Relaxed surfaces of Pb2LuTaO6 (Fm-3m)

Miller indices refer to the conventional cell with roughly a = 8.3 Å. A slab's termination, or an adsorbate's site, needn't be the most stable one. Unless it was free, the lattice is the bulk crystal's, which may come from another functional.

A (210) slab (6 Lu, 36 O, 12 Pb and 6 Ta atoms), relaxed in r2SCAN with the first 24 atoms held:
60
Lattice="8.2946 0 0 -4.1473 9.2736 0 0 0 26.3683" pbc="T T F"
Pb 2.074 0.927 11.329
Pb 6.221 0.927 11.329
O 0 5.476 11.286
O 4.147 5.652 11.373
O 0 2.826 12.169
O 4.147 2.738 12.344
O -2.172 7.419 12.257
Lu 0 7.419 12.257
O 2.172 7.419 12.257
Ta 4.147 7.419 12.257
O 4.147 9.186 13.14
O 4.147 0.088 13.228
Pb -2.074 4.637 13.184
Pb 2.074 4.637 13.184
O 4.147 6.535 14.024
Lu 0 1.855 14.112
O 2.172 1.855 14.112
Ta 4.147 1.855 14.112
O 6.123 1.855 14.112
O 0 6.448 14.199
O 4.147 3.622 14.995
Pb -2.074 8.346 15.039
Pb 2.074 8.346 15.039
O 0 3.797 15.083
Pb 6.101 3.034 7.8
O -0.228 7.535 7.792
Pb 1.289 6.075 8.129
O 1.967 9.083 8.294
O 2.204 0.298 8.541
O 4.816 4.668 8.49
Lu -0.05 0.161 8.706
O -0.352 4.689 8.661
Ta -0.018 9.235 8.698
O 4.536 1.882 9.074
O -0.506 2.032 9.429
Pb -2.161 6.129 9.565
O 1.89 3.509 10.283
Lu 4.062 3.732 10.34
Ta -0.011 3.736 10.456
O 4.191 8.554 10.523
O -0.003 8.733 10.465
O 6.259 3.882 10.744
O 2.036 5.391 15.625
O 4.104 0.72 15.845
O 0.003 0.541 15.904
Ta 0.011 5.538 15.912
Lu 4.233 5.541 16.029
O -1.89 5.764 16.085
Pb 2.161 3.145 16.804
O 0.506 7.241 16.939
O 3.759 7.392 17.295
Ta 0.018 0.038 17.67
O 0.352 4.585 17.708
Lu 0.05 9.113 17.662
O -2.204 8.976 17.828
O 3.479 4.606 17.879
O 6.328 0.191 18.075
Pb -1.289 3.199 18.239
O 0.228 1.739 18.577
Pb 2.194 6.24 18.568

A (211) slab (7 Lu, 42 O, 14 Pb and 7 Ta atoms), relaxed in r2SCAN with the first 26 atoms held:
70
Lattice="5.8651 0 0 0 14.3666 0 0 0 27.1719" pbc="T T F"
O 2.933 1.254 11.813
Pb 0 1.197 11.893
Lu 0 4.789 11.893
Pb 0 8.381 11.893
Ta 0 11.972 11.893
O 2.933 8.324 11.973
O 1.397 13.113 12.699
O 4.468 13.113 12.699
O 1.536 6.043 12.779
O 4.33 6.043 12.779
O 0 10.832 13.506
Lu 2.933 0 13.586
Pb 2.933 3.592 13.586
Ta 2.933 7.183 13.586
Pb 2.933 10.775 13.586
O 0 3.535 13.666
O 1.536 8.324 14.392
O 4.33 8.324 14.392
O 1.397 1.254 14.473
O 4.468 1.254 14.473
O 2.933 6.043 15.199
Ta 0 2.394 15.279
Pb 0 5.986 15.279
Lu 0 9.578 15.279
Pb 0 13.169 15.279
O 2.933 13.113 15.359
Pb 4.29 11.252 6.921
O 0.226 6.655 7.102
O 4.973 13.183 7.31
Pb 5.57 3.588 8.547
O 2.996 11.114 8.616
Lu 0 0.014 8.681
Ta 5.68 7.224 8.717
O 3.326 3.726 8.846
O 4.071 8.127 8.87
O 1.828 1.111 9.072
O 4.689 1.546 9.557
O 1.091 8.267 9.616
O 5.451 5.658 9.832
Ta 2.88 2.256 10.134
Lu 2.863 9.481 10.067
Pb 2.982 5.503 10.302
Pb 2.961 12.657 10.278
O 5.859 13.231 10.346
O 1.239 3.36 10.676
O 1.463 10.884 11.099
O 4.402 10.797 11.153
O 3.967 3.697 11.366
O 3.967 10.67 15.806
O 4.402 3.57 16.019
O 1.463 3.482 16.073
O 1.239 11.007 16.496
O 5.859 1.135 16.826
Pb 2.961 1.71 16.894
Pb 2.982 8.864 16.87
Ta 2.88 12.111 17.038
Lu 2.863 4.886 17.105
O 5.451 8.709 17.339
O 1.091 6.1 17.556
O 4.689 12.82 17.614
O 1.828 13.255 18.099
O 4.071 6.24 18.302
O 3.326 10.641 18.326
Ta 5.68 7.143 18.455
Lu 0 14.352 18.491
O 2.996 3.253 18.556
Pb 5.57 10.779 18.625
O 4.973 1.184 19.861
O 0.226 7.712 20.07
Pb 4.29 3.114 20.251

A (100) slab (6 Lu, 36 O, 12 Pb and 6 Ta atoms), relaxed in r2SCAN with the first 28 atoms held:
60
Lattice="8.2946 0 0 0 8.2946 0 0 0 27.6819" pbc="T T F"
O 4.147 0 11.669
O 0 4.147 11.669
Pb 2.074 2.074 11.767
Pb 6.221 2.074 11.767
Pb 2.074 6.221 11.767
Pb 6.221 6.221 11.767
O 0 0 11.865
O 4.147 4.147 11.865
Ta 0 0 13.841
O 1.976 0 13.841
Lu 4.147 0 13.841
O 6.319 0 13.841
O 0 1.976 13.841
O 4.147 2.172 13.841
Lu 0 4.147 13.841
O 2.172 4.147 13.841
Ta 4.147 4.147 13.841
O 6.123 4.147 13.841
O 4.147 6.123 13.841
O 0 6.319 13.841
O 0 0 15.817
O 4.147 4.147 15.817
Pb 2.074 2.074 15.915
Pb 6.221 2.074 15.915
Pb 2.074 6.221 15.915
Pb 6.221 6.221 15.915
O 4.147 0 16.013
O 0 4.147 16.013
O 4.256 0 7.724
O 8.186 4.147 7.724
Pb 6.221 2.074 8.102
Pb 6.221 6.221 8.102
Ta 4.078 0 9.521
O 6.252 0 9.455
Ta 0.07 4.147 9.521
O 6.189 4.147 9.455
O 4.42 1.998 9.704
O 8.022 2.149 9.704
O 8.022 6.145 9.704
O 4.42 6.296 9.704
Lu 0.079 0 9.814
O 2.18 0 9.802
O 1.968 4.147 9.802
Lu 4.068 4.147 9.814
Lu 0.079 0 17.867
O 2.18 0 17.88
O 1.968 4.147 17.88
Lu 4.068 4.147 17.867
O 4.42 1.998 17.978
O 8.022 2.149 17.978
O 8.022 6.145 17.978
O 4.42 6.296 17.978
Ta 4.078 0 18.161
O 6.252 0 18.227
Ta 0.07 4.147 18.161
O 6.189 4.147 18.227
Pb 6.221 2.074 19.58
Pb 6.221 6.221 19.58
O 4.256 0 19.958
O 8.186 4.147 19.958

A (311) slab (10 Lu, 60 O, 20 Pb and 10 Ta atoms), relaxed in r2SCAN with the first 38 atoms held:
100
Lattice="10.1587 0 0 3.3862 11.2309 0 0 0 27.7445" pbc="T T F"
Pb 5.079 1.531 11.997
O 10.079 1.483 11.967
O 10.965 4.424 11.967
Pb 6.772 7.147 11.997
O 11.772 7.099 11.967
O 12.658 10.039 11.967
O 5.886 4.351 12.085
O 7.579 9.967 12.085
Lu 1.693 2.552 12.622
Lu 3.386 8.168 12.622
O 7.659 0.754 13.158
Pb 8.466 3.573 13.247
O 9.352 6.369 13.158
Pb 10.159 9.189 13.247
O 2.58 0.681 13.277
O 3.466 3.622 13.277
O 4.273 6.297 13.277
O 5.159 9.237 13.277
Ta 5.079 4.594 13.872
Ta 6.772 10.21 13.872
Pb 0 0 14.497
O 5.886 2.892 14.468
Pb 1.693 5.615 14.497
O 6.692 5.567 14.468
O 7.579 8.508 14.468
O 8.386 11.183 14.468
O 10.965 2.82 14.586
O 12.658 8.435 14.586
Lu 6.772 1.021 15.123
Lu 8.466 6.636 15.123
Pb 3.386 2.042 15.748
O 4.273 4.838 15.659
Pb 5.079 7.657 15.748
O 5.966 10.453 15.659
O 8.546 2.09 15.778
O 9.352 4.765 15.778
O 10.239 7.706 15.778
O 11.045 10.381 15.778
Lu 3.716 10.966 7.912
O 4.639 9.193 8.016
O 1.82 0.981 8.191
O 3.055 3.44 8.188
Pb 6.633 0.476 8.321
Pb 8.323 6.181 8.436
O 9.92 9.493 8.405
O 8.128 3.936 8.463
O 3.445 6.778 8.451
O 4.428 0.171 8.717
Ta 3.391 1.824 9.008
O 5.95 5.857 9.025
Ta 5.055 7.613 9.03
O 9.3 0.246 9.52
Pb 9.801 3.092 9.545
O 10.834 5.992 9.531
O 6.912 8.241 9.477
Pb 11.535 8.358 9.479
O 5.152 2.492 9.722
Pb 2.928 5.094 9.754
Lu 8.402 9.61 9.984
Lu 6.587 4.032 10.066
O 2.691 1.798 10.747
O 8.37 5.568 10.726
O 10.091 11.205 10.653
O 4.515 7.974 10.76
O 7.982 2.454 10.899
O 9.629 8.119 10.981
Pb 4.961 10.771 11.213
Ta 8.438 0.537 11.384
Ta 10.194 6.131 11.423
Ta 10.124 3.058 16.321
Ta 11.879 8.652 16.361
Pb 8.584 9.649 16.531
O 0.53 1.07 16.763
O 2.177 6.734 16.845
O 5.644 1.215 16.984
O 1.788 3.621 17.019
O 7.468 7.391 16.997
O 3.454 9.215 17.092
Lu 3.572 5.157 17.678
Lu 5.143 10.81 17.76
Pb 7.23 4.095 17.991
O 5.007 6.697 18.023
O 9.483 3.197 18.213
Pb 10.516 6.097 18.2
O 11.017 8.943 18.225
Pb 8.782 0.831 18.265
O 3.247 0.947 18.268
Ta 5.103 1.576 18.714
O 4.209 3.332 18.72
Ta 6.768 7.365 18.736
O 5.731 9.018 19.027
O 6.714 2.411 19.294
Pb 1.836 3.007 19.308
O 2.03 5.253 19.281
O 3.625 10.927 19.34
Pb 3.526 8.713 19.424
O 7.104 5.749 19.557
O 8.338 8.208 19.553
O 8.906 11.227 19.729
Lu 9.829 9.453 19.833

A (111) slab (6 Lu, 36 O, 12 Pb and 6 Ta atoms), relaxed in r2SCAN with the first 22 atoms held:
60
Lattice="5.8651 0 0 0 10.1587 0 0 0 29.6066" pbc="T T F"
Lu 0 3.386 12.409
Lu 2.933 8.466 12.409
Pb 2.933 1.693 13.606
Pb 0 6.772 13.606
O 0 1.613 13.663
O 1.536 4.273 13.663
O 4.33 4.273 13.663
O 2.933 6.692 13.663
O 1.397 9.352 13.663
O 4.468 9.352 13.663
Ta 0 0 14.803
Ta 2.933 5.079 14.803
O 1.397 0.807 15.944
O 4.468 0.807 15.944
O 2.933 3.466 15.944
O 1.536 5.886 15.944
O 4.33 5.886 15.944
O 0 8.546 15.944
Pb 0 3.386 16.001
Pb 2.933 8.466 16.001
Lu 2.933 1.693 17.198
Lu 0 6.772 17.198
Lu 0 10.009 7.845
O 0 8.164 8.476
O 1.518 0.737 8.805
O 4.347 0.737 8.805
O 2.933 3.246 8.892
Pb 2.933 7.747 8.916
Pb 0 3.221 9.095
O 1.495 5.934 9.114
O 4.37 5.934 9.114
Ta 2.933 1.622 9.862
Ta 0 6.742 10
Pb 2.933 4.765 10.672
O 1.404 2.635 10.876
O 4.461 2.635 10.876
O 1.377 7.992 10.929
O 4.488 7.992 10.929
O 0 5.429 11.398
Pb 0 9.982 11.425
O 2.933 0.441 11.452
Pb 0 0.177 18.182
O 0 4.73 18.209
O 2.933 9.718 18.154
O 1.377 2.166 18.678
O 4.488 2.166 18.678
O 1.404 7.524 18.731
O 4.461 7.524 18.731
Pb 2.933 5.394 18.935
Ta 0 3.416 19.607
Ta 2.933 8.537 19.745
O 1.495 4.225 20.493
O 4.37 4.225 20.493
Pb 0 6.937 20.512
Pb 2.933 2.411 20.691
O 2.933 6.913 20.714
O 1.518 9.422 20.802
O 4.347 9.422 20.802
O 0 1.995 21.131
Lu 0 0.15 21.761

A (210) slab (9 Lu, 54 O, 18 Pb and 9 Ta atoms), relaxed in r2SCAN with the first 34 atoms held:
90
Lattice="8.2946 0 0 -4.1473 9.2736 0 0 0 31.9325" pbc="T T F"
O 4.147 9.186 13.14
O 4.147 0.088 13.228
Pb -2.074 4.637 13.184
Pb 2.074 4.637 13.184
O 4.147 6.535 14.024
Lu 0 1.855 14.112
O 2.172 1.855 14.112
Ta 4.147 1.855 14.112
O 6.123 1.855 14.112
O 0 6.448 14.199
O 4.147 3.622 14.995
Pb -2.074 8.346 15.039
Pb 2.074 8.346 15.039
O 0 3.797 15.083
O 4.147 0.971 15.879
O -1.976 5.564 15.966
Ta 0 5.564 15.966
O 1.976 5.564 15.966
Lu 4.147 5.564 15.966
O 0 0.884 16.054
O 0 7.331 16.85
Pb 2.074 2.782 16.894
Pb 6.221 2.782 16.894
O 4.147 7.507 16.937
O 0 4.681 17.733
Ta 0 0 17.821
O 1.976 0 17.821
Lu 4.147 0 17.821
O 6.319 0 17.821
O 4.147 4.593 17.909
O 0 1.767 18.704
Pb -2.074 6.492 18.748
Pb 2.074 6.492 18.748
O 4.147 1.942 18.792
O -0.276 7.79 7.407
Pb 6.004 2.798 7.636
Pb 1.472 6.589 7.805
O 2.015 8.805 8.339
O 4.941 4.494 8.44
O 2.045 0.249 8.575
Ta -0.246 9.196 8.69
Lu 8.145 0.224 8.81
O -0.065 5.083 8.936
O 4.495 1.766 8.957
O -0.608 2.233 9.207
Pb -2.12 6.076 9.395
O 1.926 3.396 10.318
Lu 4.103 3.636 10.328
O -0.116 8.394 10.324
Ta 0.067 3.783 10.397
O 4.139 8.581 10.624
O 6.325 4.148 10.793
O 3.877 5.643 11.302
Pb 1.85 0.889 11.634
Pb 6.314 0.775 11.708
O 0.291 5.227 11.717
O -0.025 2.454 11.971
Ta 4.106 7.303 12.224
O 4.163 2.731 12.307
O -2.211 7.288 12.293
Lu -0.002 7.346 12.251
O 2.152 7.626 12.466
O 6.143 3.502 19.467
O 2.211 3.84 19.64
O 4.132 8.397 19.626
Lu 0.002 3.782 19.682
Ta 4.188 3.826 19.708
O 0.025 8.674 19.961
Pb 6.128 1.08 20.224
O -0.291 5.902 20.215
Pb 2.297 0.966 20.299
O 4.418 5.485 20.631
O 1.969 6.981 21.14
O 4.155 2.548 21.308
Ta -0.067 7.345 21.536
O 0.116 2.734 21.609
Lu 4.191 7.492 21.605
O -1.926 7.732 21.615
Pb 2.12 5.053 22.538
O 0.608 8.895 22.726
O 7.947 0.089 22.976
O 0.065 6.045 22.997
Lu 4.296 1.63 23.122
Ta 0.246 1.932 23.242
O 2.102 1.606 23.358
O 3.354 6.635 23.493
O 6.28 2.324 23.593
Pb -1.472 4.54 24.127
Pb 2.291 8.33 24.297
O 0.276 3.338 24.526

A (211) slab (10 Lu, 60 O, 20 Pb and 10 Ta atoms), relaxed in r2SCAN with the first 36 atoms held:
100
Lattice="5.8651 0 0 0 14.3666 0 0 0 32.2513" pbc="T T F"
O 0 10.832 13.506
Lu 2.933 0 13.586
Pb 2.933 3.592 13.586
Ta 2.933 7.183 13.586
Pb 2.933 10.775 13.586
O 0 3.535 13.666
O 1.536 8.324 14.392
O 4.33 8.324 14.392
O 1.397 1.254 14.473
O 4.468 1.254 14.473
O 2.933 6.043 15.199
Ta 0 2.394 15.279
Pb 0 5.986 15.279
Lu 0 9.578 15.279
Pb 0 13.169 15.279
O 2.933 13.113 15.359
O 1.397 3.535 16.086
O 4.468 3.535 16.086
O 1.536 10.832 16.166
O 4.33 10.832 16.166
O 0 1.254 16.892
Pb 2.933 1.197 16.972
Lu 2.933 4.789 16.972
Pb 2.933 8.381 16.972
Ta 2.933 11.972 16.972
O 0 8.324 17.052
O 1.536 13.113 17.779
O 4.33 13.113 17.779
O 1.397 6.043 17.859
O 4.468 6.043 17.859
O 2.933 10.832 18.585
Lu 0 0 18.665
O 2.933 3.535 18.745
Pb 0 3.592 18.665
Ta 0 7.183 18.665
Pb 0 10.775 18.665
Pb 4.323 11.302 7.089
O 4.952 13.254 7.461
O 0.058 5.949 7.668
Pb 5.731 3.746 8.216
O 4.246 8.467 8.685
O 2.877 11.257 8.683
Lu 5.799 0.132 8.82
O 3.527 3.816 8.827
Ta 5.7 7.345 8.865
O 1.683 1.368 9.017
O 1.312 8.366 9.246
O 4.422 1.4 9.715
Lu 2.915 9.567 10.039
Ta 2.864 2.407 10.06
Pb 2.785 5.609 10.195
Pb 2.811 12.879 10.226
O 1.151 3.811 10.288
O 5.377 6.391 10.433
O 0.296 13.236 10.417
O 4.702 10.676 10.963
O 3.794 3.874 11.392
O 1.768 11.091 11.362
O 2.487 1.524 11.833
Lu 5.77 4.73 11.893
O 3.181 8.341 11.949
Ta 5.829 11.878 11.869
Pb 0.19 0.987 12.203
Pb 5.569 8.286 12.191
O 1.759 5.887 12.634
O 4.233 12.913 12.55
O 1.058 13.323 13.006
O 4.634 6.167 13.075
O 3.991 1.044 19.245
O 1.701 8.2 19.177
O 4.692 8.479 19.617
O 1.3 1.453 19.701
Pb 3.122 13.38 20.048
Pb 2.637 6.08 20.061
O 0.249 6.026 20.302
Ta 2.897 2.489 20.382
Lu 2.837 9.636 20.358
O 5.419 12.843 20.419
O 4.7 3.276 20.889
O 0.861 10.493 20.859
O 1.77 3.691 21.288
O 3.228 1.13 21.834
O 2.445 7.975 21.819
Pb 5.744 1.488 22.026
O 4.084 10.555 21.963
Pb 5.717 8.758 22.056
Lu 5.847 4.799 22.212
Ta 5.796 11.959 22.191
O 1.49 12.967 22.536
O 4.245 6 23.005
O 4.616 12.999 23.234
Ta 2.767 7.021 23.386
O 0.595 10.55 23.425
Lu 2.866 14.235 23.431
O 5.81 3.109 23.569
O 1.314 5.899 23.566
Pb 2.798 10.621 24.035
O 2.991 8.417 24.584
O 2.02 1.113 24.791
Pb 1.39 3.064 25.163

A (100) slab (10 Lu, 60 O, 20 Pb and 10 Ta atoms), relaxed in r2SCAN with the first 28 atoms held:
100
Lattice="8.2946 0 0 0 8.2946 0 0 0 35.9764" pbc="T T F"
O 0 0 15.817
O 4.147 4.147 15.817
Pb 2.074 2.074 15.915
Pb 6.221 2.074 15.915
Pb 2.074 6.221 15.915
Pb 6.221 6.221 15.915
O 4.147 0 16.013
O 0 4.147 16.013
Lu 0 0 17.988
O 2.172 0 17.988
Ta 4.147 0 17.988
O 6.123 0 17.988
O 4.147 1.976 17.988
O 0 2.172 17.988
Ta 0 4.147 17.988
O 1.976 4.147 17.988
Lu 4.147 4.147 17.988
O 6.319 4.147 17.988
O 0 6.123 17.988
O 4.147 6.319 17.988
O 4.147 0 19.964
O 0 4.147 19.964
Pb 2.074 2.074 20.062
Pb 6.221 2.074 20.062
Pb 2.074 6.221 20.062
Pb 6.221 6.221 20.062
O 0 0 20.16
O 4.147 4.147 20.16
O 4.109 0 7.728
O 0.039 4.147 7.728
Pb 6.221 2.074 7.978
Pb 6.221 6.221 7.978
O 6.322 0 9.226
O 6.12 4.147 9.226
Ta 4.095 0 9.52
Ta 0.052 4.147 9.52
O 4.491 2.002 9.672
O 7.951 2.145 9.672
O 7.951 6.149 9.672
O 4.491 6.293 9.672
Lu 0.127 0 9.838
Lu 4.021 4.147 9.838
O 2.245 0 9.976
O 1.902 4.147 9.976
Pb 6.221 2.074 11.506
Pb 6.221 6.221 11.506
O 4.589 0 11.635
O 7.853 4.147 11.635
O 8.042 0 11.877
O 4.4 4.147 11.877
Pb 2.074 2.074 12.116
Pb 2.074 6.221 12.116
O 2.007 0 13.571
O 2.141 4.147 13.571
Lu 4.218 0 13.752
Lu 8.224 4.147 13.752
Ta 8.262 0 13.858
O 0.227 1.97 13.874
O 3.92 2.177 13.874
Ta 4.18 4.147 13.858
O 3.92 6.117 13.874
O 0.227 6.325 13.874
O 6.345 0 14.089
O 6.097 4.147 14.089
O 6.345 0 21.888
O 6.097 4.147 21.888
Ta 8.262 0 22.119
O 0.227 1.97 22.103
O 3.92 2.177 22.103
Ta 4.18 4.147 22.119
O 3.92 6.117 22.103
O 0.227 6.325 22.103
Lu 4.218 0 22.224
Lu 8.224 4.147 22.224
O 2.007 0 22.405
O 2.141 4.147 22.405
Pb 2.074 2.074 23.86
Pb 2.074 6.221 23.86
O 8.042 0 24.099
O 4.4 4.147 24.099
O 4.589 0 24.341
O 7.853 4.147 24.341
Pb 6.221 2.074 24.47
Pb 6.221 6.221 24.47
O 2.245 0 26.001
O 1.902 4.147 26.001
Lu 0.127 0 26.139
Lu 4.021 4.147 26.139
O 4.491 2.002 26.305
O 7.951 2.145 26.305
O 7.951 6.149 26.305
O 4.491 6.293 26.305
Ta 4.095 0 26.456
Ta 0.052 4.147 26.456
O 6.322 0 26.751
O 6.12 4.147 26.751
Pb 6.221 2.074 27.998
Pb 6.221 6.221 27.998
O 4.109 0 28.248
O 0.039 4.147 28.248

A (311) slab (14 Lu, 84 O, 28 Pb and 14 Ta atoms), relaxed in r2SCAN with the first 50 atoms held:
140
Lattice="10.1587 0 0 3.3862 11.2309 0 0 0 32.7464" pbc="T T F"
O 2.58 0.681 13.277
O 3.466 3.622 13.277
O 4.273 6.297 13.277
O 5.159 9.237 13.277
Ta 5.079 4.594 13.872
Ta 6.772 10.21 13.872
Pb 0 0 14.497
O 5.886 2.892 14.468
Pb 1.693 5.615 14.497
O 6.692 5.567 14.468
O 7.579 8.508 14.468
O 8.386 11.183 14.468
O 10.965 2.82 14.586
O 12.658 8.435 14.586
Lu 6.772 1.021 15.123
Lu 8.466 6.636 15.123
Pb 3.386 2.042 15.748
O 4.273 4.838 15.659
Pb 5.079 7.657 15.748
O 5.966 10.453 15.659
O 8.546 2.09 15.778
O 9.352 4.765 15.778
O 10.239 7.706 15.778
O 11.045 10.381 15.778
Ta 10.159 3.063 16.373
Ta 11.852 8.678 16.373
O 0.807 1.361 16.969
O 1.613 4.036 16.969
Pb 6.772 4.084 16.998
O 2.5 6.976 16.969
O 3.306 9.651 16.969
Pb 8.466 9.699 16.998
O 5.886 1.288 17.087
O 7.579 6.904 17.087
Lu 3.386 5.105 17.624
Lu 5.079 10.72 17.624
Pb 8.466 0.51 18.249
O 9.352 3.306 18.16
Pb 10.159 6.126 18.249
O 11.045 8.922 18.16
O 3.466 0.559 18.278
O 4.273 3.234 18.278
O 5.159 6.174 18.278
O 5.966 8.849 18.278
Ta 5.079 1.531 18.874
Ta 6.772 7.147 18.874
O 6.692 2.504 19.47
O 7.579 5.445 19.47
O 8.386 8.12 19.47
O 9.272 11.06 19.47
Lu 3.711 11.001 7.902
O 3.096 3.425 8.142
O 4.547 9.205 8.06
O 1.843 0.988 8.174
Pb 6.633 0.534 8.324
Pb 8.192 6.157 8.322
O 3.561 6.699 8.274
O 8.122 3.869 8.424
O 9.957 9.53 8.372
O 4.425 0.163 8.711
Ta 3.406 1.821 9.005
Ta 5.062 7.612 9.012
O 5.97 5.807 9.077
O 6.932 8.238 9.219
Pb 11.56 8.421 9.415
O 9.28 0.3 9.49
Pb 9.845 3.055 9.479
Pb 3.045 5.098 9.645
O 10.982 6.034 9.594
O 5.173 2.478 9.707
Lu 8.391 9.572 9.908
Lu 6.651 3.95 10.024
O 6.694 0.022 10.619
O 8.381 5.6 10.582
O 2.681 1.829 10.739
O 4.43 7.899 10.71
O 8.151 2.467 10.922
O 9.717 8.106 10.888
Pb 5.132 10.771 11.191
Ta 10.138 6.073 11.349
Ta 8.473 0.463 11.371
O 10.637 4.276 11.821
O 12.31 9.867 11.862
O 7.517 10.205 11.912
Pb 5.085 1.307 12.031
O 10.269 1.051 12.079
O 6.168 4.439 12.129
Pb 6.846 6.802 12.119
O 11.649 6.93 12.347
Lu 1.687 2.613 12.624
Lu 3.363 8.076 12.608
O 9.108 6.433 13.041
O 7.686 0.893 13.099
Pb 10.244 8.889 13.126
Pb 8.245 3.452 13.223
Pb 1.913 2.674 19.523
O 2.473 5.233 19.648
Pb 3.301 8.467 19.62
O 4.437 10.924 19.705
Lu 8.472 3.513 20.122
Lu 10.182 9.281 20.138
O 12.055 10.427 20.399
O 3.99 1.687 20.618
Pb 6.699 10.555 20.627
Pb 5.073 4.819 20.715
O 10.048 5.074 20.667
O 6.028 7.152 20.835
O 9.68 1.85 20.925
O 11.394 7.489 20.885
Ta 0.021 0.053 21.398
Ta 11.844 5.663 21.375
Pb 8.413 6.586 21.555
O 2.008 3.659 21.824
O 3.828 9.251 21.858
O 7.478 4.297 22.008
O 9.115 9.458 22.036
O 3.464 6.104 22.128
O 1.778 0.526 22.165
Lu 3.508 2.176 22.723
Lu 5.153 7.785 22.839
O 4.986 3.648 23.04
Pb 7.114 1.028 23.101
O 9.336 0.092 23.152
Pb 10.472 3.071 23.268
O 11.037 5.826 23.256
Pb 12.143 8.936 23.331
O 6.613 9.119 23.527
O 4.189 0.319 23.67
Ta 6.753 4.305 23.742
Ta 8.483 9.745 23.734
O 5.733 5.962 24.035
O 2.037 2.257 24.323
Pb 3.525 5.592 24.422
O 3.587 7.827 24.375
Pb 5.353 11.2 24.424
O 9.984 10.658 24.472
O 7.063 2.701 24.604
O 8.316 5.138 24.572
O 8.998 8.152 24.687
Lu 9.834 6.356 24.844

A (210) slab (6 Lu, 36 O, 12 Pb and 6 Ta atoms), relaxed in r2SCAN with the first 20 atoms held:
60
Lattice="8.2946 0 0 -4.1473 9.2736 0 0 0 25.5725" pbc="T T F"
O 0 8.39 11.329
Ta 0 3.709 11.417
O 1.976 3.709 11.417
Lu 4.147 3.709 11.417
O 6.319 3.709 11.417
O 4.147 8.302 11.505
Pb 2.074 0.927 12.344
Pb 6.221 0.927 12.344
O 0 5.476 12.301
O 4.147 5.652 12.388
O 0 2.826 13.184
O -2.172 7.419 13.272
Lu 0 7.419 13.272
O 2.172 7.419 13.272
Ta 4.147 7.419 13.272
O 4.147 2.738 13.36
O 4.147 0.088 14.243
Pb -2.074 4.637 14.199
Pb 2.074 4.637 14.199
O 4.147 9.186 14.155
O -2.314 5.362 7.331
O 2.314 5.362 7.331
Lu 0 5.694 7.824
O 0 1.605 7.947
Ta 4.147 5.615 7.924
O 4.147 1.228 7.968
Pb 1.891 2.641 8.678
Pb 6.404 2.641 8.678
O 4.147 7.276 8.676
O 0 7.475 8.768
Lu 0 0.054 9.436
Ta 4.147 0.147 9.44
O 0 4.414 9.436
O 4.147 4.514 9.356
O 2.162 0.01 9.755
O 6.133 0.01 9.755
O 4.147 1.652 10.704
O 0 1.859 10.697
Pb -1.975 6.938 10.717
Pb 1.975 6.938 10.717
O 4.147 6.361 15.001
Lu 0 1.782 15.13
O 0 6.093 15.07
Ta 4.147 1.705 15.202
O 2.162 2.122 15.308
O 6.132 2.122 15.308
O 4.147 3.491 16.412
O 0 3.473 16.761
O 4.147 0.91 16.9
O -1.972 5.155 16.937
O 1.972 5.155 16.937
Ta 0 5.535 16.852
Lu 4.147 5.57 16.882
O 0 0.684 17.028
Pb -2.429 8.465 16.988
Pb 2.429 8.465 16.988
Pb 2.14 2.806 17.547
Pb 6.154 2.806 17.547
O 0 6.918 17.99
O 4.147 7.371 17.966
